Relaxed surfaces of PBa2Cl2Rb (P-3m1)

Miller indices refer to the conventional cell with roughly a = 4.6 Å, c = 11.2 Å. A slab's termination, or an adsorbate's site, needn't be the most stable one. Unless it was free, the lattice is the bulk crystal's, which may come from another functional.

A (01-12) slab (10 Ba, 10 Cl, 5 P and 5 Rb atoms), relaxed in r2SCAN+rVV10:
30
Lattice="4.638 0 0 0 13.8144 0 0 0 29.1853" pbc="T T F"
Rb 0 4.563 8.031
Cl 2.319 2.259 8.113
Cl 2.319 6.924 8.075
Ba 0 9.387 8.072
P 2.319 11.396 8.17
Ba 0 13.583 8.198
Cl 0 4.599 11.297
Rb 2.319 6.887 11.308
Cl 0 9.185 11.311
Ba 2.319 11.658 11.276
P 0 13.805 11.336
Ba 2.319 2.145 11.42
Ba 0 0.191 14.496
P 2.319 2.336 14.593
Cl 2.319 6.951 14.562
Rb 0 9.243 14.593
Cl 2.319 11.535 14.623
Ba 0 4.48 14.689
Ba 2.319 2.527 17.766
P 0 4.681 17.849
Cl 0 0.073 17.889
Ba 2.319 6.827 17.909
Cl 0 9.3 17.874
Rb 2.319 11.599 17.877
Ba 0 4.903 20.987
P 2.319 7.09 21.015
Cl 2.319 2.413 21.072
Ba 0 9.099 21.114
Cl 2.319 11.562 21.11
Rb 0 0.109 21.154

A (01-13) slab (20 Ba, 20 Cl, 10 P and 10 Rb atoms), relaxed in r2SCAN+rVV10 with the first 24 atoms held:
60
Lattice="9.276 0 0 -2.319 16.4774 0 0 0 29.5979" pbc="T T F"
Ba 2.319 2.131 12.191
Ba 6.957 2.131 12.191
P 0 0 12.513
P 4.638 0 12.513
Ba 0 14.347 12.835
Ba 4.638 14.347 12.835
Cl 2.319 11.961 13.429
Cl 6.957 11.961 13.429
Rb 0 9.707 13.883
Rb 4.638 9.707 13.883
Cl 2.319 7.454 14.336
Cl 6.957 7.454 14.336
Ba 0 5.068 14.931
Ba 4.638 5.068 14.931
P 2.319 2.937 15.253
P 6.957 2.937 15.253
Ba 0 0.807 15.574
Ba 4.638 0.807 15.574
Cl 0 14.899 16.169
Cl 4.638 14.899 16.169
Rb 2.319 12.645 16.622
Rb 6.957 12.645 16.622
Cl 0 10.391 17.076
Cl 4.638 10.391 17.076
Cl 2.321 5.74 8.031
Rb 0.117 3.638 8.413
Rb 4.522 3.634 8.414
Cl 2.317 1.427 8.921
Cl 6.959 1.578 8.88
Ba 2.323 15.603 9.476
Ba 6.953 15.603 9.477
P 0.005 13.468 9.858
P 4.633 13.465 9.86
Ba 2.318 11.468 10.163
Ba 6.958 11.485 10.172
Cl -0.04 9.144 10.74
Cl 4.679 9.145 10.741
Rb 2.32 6.845 10.978
Rb 6.957 6.881 11.176
Cl 4.69 4.55 11.539
Cl -0.052 4.55 11.538
Ba 2.319 7.962 17.648
Ba 6.957 7.963 17.587
P 0.012 5.849 18.015
P 4.626 5.849 18.016
Ba 2.319 3.662 18.252
Ba 6.957 3.696 18.424
Cl 0.034 1.294 18.821
Cl 4.603 1.289 18.821
Rb -0.005 15.556 19.381
Rb 4.642 15.604 19.39
Cl 2.327 13.271 19.789
Cl 6.948 13.27 19.796
Ba 0.025 10.898 20.275
Ba 4.614 10.899 20.276
P 2.318 8.874 20.644
P 6.958 8.95 20.554
Ba -0.116 6.803 21.014
Ba 4.755 6.804 21.014
Cl 6.957 4.602 21.512

A (0001) slab (4 Ba, 4 Cl, 2 P and 2 Rb atoms), relaxed in r2SCAN+rVV10:
12
Lattice="4.638 0 0 0 8.0333 0 0 0 27.1386" pbc="T T F"
Rb 0 0.02 8.373
Cl 0 2.672 9.837
Cl 2.319 6.685 9.797
Ba 2.319 1.41 11.873
Ba 0 5.291 11.892
P 0 8.025 13.491
P 2.319 4.024 13.648
Ba 2.319 6.759 15.246
Ba 0 2.606 15.265
Cl 2.319 1.345 17.301
Cl 0 5.365 17.342
Rb 2.319 3.997 18.765

A (01-11) slab (16 Ba, 16 Cl, 8 P and 8 Rb atoms), relaxed in r2SCAN+rVV10:
48
Lattice="9.276 0 0 -2.319 11.9348 0 0 0 31.0293" pbc="T T F"
Rb -0.001 5.581 7.972
Cl 2.192 7.709 8.628
Cl 7.08 7.702 8.651
Ba 4.643 9.915 9.245
Ba -0.006 9.986 9.267
P 2.343 11.853 9.933
P 6.935 11.917 9.89
Ba 2.356 1.991 10.574
Ba 6.921 1.992 10.583
Cl 0.007 4.413 10.961
Cl 4.632 4.342 11.176
Rb 2.36 6.621 11.651
Rb 6.918 6.6 11.668
Cl -0.01 8.84 12.327
Cl 4.649 8.859 12.328
Ba 2.321 11.213 12.983
Ba 6.955 11.232 12.95
P 2.317 1.344 13.623
P 6.958 1.342 13.651
Ba 0 3.393 14.299
Ba 4.638 3.391 14.308
Cl 2.312 5.801 14.839
Cl 6.964 5.789 14.857
Rb -0.006 8 15.51
Rb 4.644 7.99 15.519
Cl 2.326 10.189 16.19
Cl 6.95 10.201 16.173
Ba 2.319 0.664 16.721
Ba 6.957 0.663 16.73
P -0.001 2.714 17.378
P 4.64 2.711 17.406
Ba 2.317 4.777 18.046
Ba 6.959 4.758 18.079
Cl -0.011 7.131 18.702
Cl 4.648 7.15 18.702
Rb 2.278 9.369 19.378
Rb 6.996 9.39 19.361
Cl 0.006 11.648 19.853
Cl 4.631 11.577 20.068
Ba 0.036 2.063 20.446
Ba 4.601 2.064 20.455
P 2.295 4.137 21.096
P 6.98 4.073 21.14
Ba 4.644 6.004 21.763
Ba -0.005 6.076 21.784
Cl 2.446 8.282 22.401
Cl 6.834 8.288 22.378
Rb 4.639 10.409 23.058

A (01-13) slab (20 Ba, 20 Cl, 10 P and 10 Rb atoms), relaxed in r2SCAN+rVV10:
60
Lattice="9.276 0 0 -2.319 16.4774 0 0 0 29.5979" pbc="T T F"
Rb 0 3.379 7.94
Cl 2.264 1.385 8.494
Cl 7.012 1.385 8.494
Ba 2.319 15.628 9.042
Ba 6.957 15.565 9.051
P 0.009 13.43 9.465
P 4.63 13.431 9.463
Ba 2.319 11.468 9.77
Ba 6.957 11.467 9.766
Cl -0.003 9.022 10.225
Cl 4.642 9.067 10.245
Rb 2.361 6.804 10.712
Rb 6.916 6.801 10.715
Cl 0.001 4.55 10.923
Cl 4.637 4.575 11.205
Ba 2.352 2.116 11.702
Ba 6.924 2.116 11.702
P -2.319 16.473 12.064
P 2.319 16.452 12.097
Ba -0.004 14.346 12.439
Ba 4.642 14.346 12.438
Cl 2.32 11.922 12.978
Cl 6.956 11.919 12.97
Rb 0.001 9.694 13.426
Rb 4.637 9.693 13.443
Cl 2.312 7.447 13.843
Cl 6.964 7.448 13.845
Ba 0 5.053 14.468
Ba 4.638 5.051 14.483
P 2.319 2.937 14.799
P 6.957 2.937 14.799
Ba 0 0.823 15.115
Ba 4.638 0.821 15.13
Cl 0.007 14.905 15.755
Cl 4.631 14.904 15.753
Rb 2.318 12.658 16.172
Rb 6.958 12.659 16.155
Cl -0.001 10.431 16.62
Cl 4.639 10.433 16.628
Ba 2.323 8.006 17.159
Ba 6.953 8.006 17.16
P 0 5.9 17.501
P 4.638 5.879 17.534
Ba 2.286 3.759 17.896
Ba 6.99 3.759 17.896
Cl 0.001 1.3 18.393
Cl 4.637 1.324 18.675
Rb -0.042 15.548 18.886
Rb 4.679 15.551 18.883
Cl 2.322 13.331 19.372
Cl 6.953 13.285 19.353
Ba 0 10.884 19.828
Ba 4.638 10.885 19.831
P 2.31 8.922 20.133
P 6.965 8.922 20.135
Ba 4.638 6.787 20.547
Ba 0 6.724 20.556
Cl 2.374 4.49 21.104
Cl 6.902 4.489 21.104
Rb 4.638 2.496 21.657

A (01-12) slab (14 Ba, 14 Cl, 7 P and 7 Rb atoms), relaxed in r2SCAN+rVV10 with the first 8 atoms held:
42
Lattice="4.638 0 0 0 13.8144 0 0 0 35.7206" pbc="T T F"
Ba 0 4.488 14.7
Ba 2.319 2.519 17.753
Cl 0 0.063 17.863
P 0 4.671 17.86
Cl 0 9.28 17.858
Rb 2.319 11.579 17.86
Ba 2.319 6.824 17.968
Ba 0 4.855 21.021
Rb 0 4.568 8.034
Cl 2.319 2.266 8.114
Cl 2.319 6.925 8.08
Ba 0 9.393 8.056
P 2.319 11.402 8.155
Ba 0 13.59 8.19
Cl 0 4.596 11.298
Rb 2.319 6.884 11.319
Cl 0 9.185 11.295
Ba 2.319 11.657 11.262
P 0 13.806 11.327
Ba 2.319 2.147 11.418
Ba 0 0.192 14.487
P 2.319 2.339 14.595
Cl 2.319 6.947 14.58
Rb 0 9.239 14.59
Cl 2.319 11.537 14.612
Rb 0 0.104 21.131
Cl 2.319 2.395 21.141
P 2.319 7.004 21.126
Cl 2.319 11.621 21.109
Ba 0 9.151 21.234
Ba 2.319 7.196 24.303
Cl 0 0.158 24.426
Rb 2.319 2.459 24.402
Cl 0 4.747 24.423
P 0 9.351 24.394
Ba 2.319 11.5 24.459
Ba 0 9.567 27.53
Cl 2.319 2.418 27.641
Cl 2.319 7.077 27.607
P 2.319 11.755 27.565
Rb 0 4.775 27.687
Ba 0 13.764 27.665
